Relaxed surfaces of LiZnP (F-43m)

Miller indices refer to the conventional cell with roughly a = 5.7 Å. A slab's termination, or an adsorbate's site, needn't be the most stable one. Unless it was free, the lattice is the bulk crystal's, which may come from another functional.

A (110) slab (16 Li, 16 P and 16 Zn atoms), relaxed in r2SCAN with the first 18 atoms held:
48
Lattice="4.0063 0 0 0 11.3315 0 0 0 30.0852" pbc="T T F"
Li 2.003 0 13.039
P 2.003 2.833 13.039
Zn 0 4.249 13.039
Li 2.003 5.666 13.039
P 2.003 8.499 13.039
Zn 0 9.915 13.039
P 0 0 15.043
Zn 2.003 1.416 15.043
Li 0 2.833 15.043
P 0 5.666 15.043
Zn 2.003 7.082 15.043
Li 0 8.499 15.043
Li 2.003 0 17.046
P 2.003 2.833 17.046
Zn 0 4.249 17.046
Li 2.003 5.666 17.046
P 2.003 8.499 17.046
Zn 0 9.915 17.046
P 0 11.161 6.943
Zn 2.003 0.871 7.236
Zn 0 9.109 7.995
Li 0 1.301 8.909
P 2.003 2.871 8.892
Li 2.003 5.632 8.911
P 2.003 8.14 8.86
Li 2.003 10.546 9.396
Zn 0 3.841 9.722
Li 0 8.769 10.57
Zn 2.003 1.54 10.927
Zn 2.003 7.117 11.023
P 0 -0.001 11.068
P 0 5.695 11.13
Li 0 1.529 12.854
Li 0 7.194 17.231
P 0 0.03 18.955
P 0 5.665 19.017
Zn 2.003 1.451 19.062
Zn 2.003 7.205 19.158
Li 0 3.103 19.515
Zn 0 9.507 20.363
Li 2.003 4.88 20.689
P 2.003 2.474 21.225
Li 0 6.967 21.176
P 2.003 8.537 21.193
Li 2.003 11.298 21.174
Zn 0 3.443 22.09
Zn 2.003 6.537 22.849
P 0 5.495 23.143

A (110) slab (8 Li, 8 P and 8 Zn atoms), relaxed in r2SCAN with the first 12 atoms held:
24
Lattice="4.0063 0 0 0 5.6658 0 0 0 28.082" pbc="T T F"
P 0 0 11.036
Zn 2.003 1.416 11.036
Li 0 2.833 11.036
Li 2.003 0 13.039
P 2.003 2.833 13.039
Zn 0 4.249 13.039
P 0 0 15.043
Zn 2.003 1.416 15.043
Li 0 2.833 15.043
Li 2.003 0 17.046
P 2.003 2.833 17.046
Zn 0 4.249 17.046
P 0 5.519 6.892
Li 0 2.568 7.016
Zn 2.003 0.703 7.652
Zn 0 4.345 8.886
P 2.003 2.772 9.05
Li 2.003 4.403 10.725
Li 0 1.57 17.357
P 0 5.604 19.032
Zn 2.003 1.512 19.196
Zn 0 3.536 20.43
Li 2.003 5.401 21.066
P 2.003 2.686 21.191

A (210) slab (20 Li, 20 P and 20 Zn atoms), relaxed in r2SCAN with the first 22 atoms held:
60
Lattice="6.9391 0 0 -2.313 10.3442 0 0 0 26.729" pbc="T T F"
P 4.626 1.034 11.464
Li 5.783 3.62 11.464
P 0 6.207 11.464
Li 1.157 8.793 11.464
Zn 3.47 3.103 12.098
Zn -1.157 8.275 12.098
Li 0 0 12.731
P 1.157 2.586 12.731
Li 2.313 5.172 12.731
P 3.47 7.758 12.731
Zn 0 4.655 13.365
Zn 2.313 9.827 13.365
Li 3.47 1.552 13.998
P 4.626 4.138 13.998
Li -1.157 6.724 13.998
P 0 9.31 13.998
Zn 1.157 1.034 14.631
Zn 3.47 6.207 14.631
P 5.783 0.517 15.265
Li 0 3.103 15.265
P 1.157 5.689 15.265
Li 2.313 8.275 15.265
Li 4.373 4.221 7.103
P -1.372 6.361 7.282
P 3.386 1.531 7.399
Li 0.918 6.06 7.974
Zn 3.871 7.527 8.01
Li -0.405 8.559 8.043
Zn 5.428 1.995 8.118
Zn 2.354 3.035 8.808
P 1.945 8.21 8.873
P 0.055 3.269 9.056
Zn 3.43 0.222 9.393
Zn 5.68 5.347 9.443
P 3.462 4.599 10.206
P -1.097 9.803 10.204
Li 3.547 9.252 10.351
Zn 2.191 6.568 10.542
Zn 0.114 1.522 10.632
Li 2.322 0.64 11.921
Li 4.614 5.839 11.862
Li 2.417 3.717 14.898
Li 4.762 8.886 14.883
Li 3.452 0.012 16.118
Zn 4.566 2.588 16.11
Zn -0.045 7.575 16.234
P 4.574 7.231 16.51
P 2.243 2.033 16.611
Zn 3.534 9.397 17.3
Zn 1.277 4.334 17.37
P 5.838 3.716 17.735
P 1.196 8.728 17.836
Zn 4.177 5.429 17.941
Zn -0.463 10.337 18.161
Zn 6.276 1.765 18.765
Li 3.434 3.026 18.86
Li 0.483 6.588 18.906
P 2.371 5.125 19.29
Li 3.026 7.665 19.274
P 4.537 10.061 19.332

A (331) slab (10 Li, 10 P and 10 Zn atoms), relaxed in r2SCAN with the first 10 atoms held:
30
Lattice="4.0063 0 0 2.0031 8.7315 0 0 0 26.7332" pbc="T T F"
P 4.006 0.919 11.254
Li 2.003 6.893 11.904
Zn 4.006 5.515 12.229
P 2.003 4.136 12.554
Li 2.003 1.379 13.204
Zn 0 0 13.529
P 4.006 7.353 13.854
Li 4.006 4.596 14.504
Zn 2.003 3.217 14.829
P 4.006 1.838 15.154
Li 2.047 5.76 7.324
P 2.016 8.372 7.279
Zn 2.017 0.83 7.431
P 2.016 3.092 8.397
Zn 4.02 4.124 8.944
Zn 1.999 7.401 9.35
Li 1.999 0.065 9.965
P 4.004 6.264 10.024
Zn 2.007 2.457 10.704
Li 4.007 2.829 12.605
Li 2.003 0.424 15.625
Zn 4.006 6.6 16.086
P 2.003 5.059 16.439
Zn 4.005 0.955 17.498
P 4.006 8.233 17.866
Li 4.005 4.91 17.986
Li 2.003 7.001 18.063
Zn 2.002 3.388 18.155
P 4.005 2.702 19.167
Li 2.001 1.221 19.673
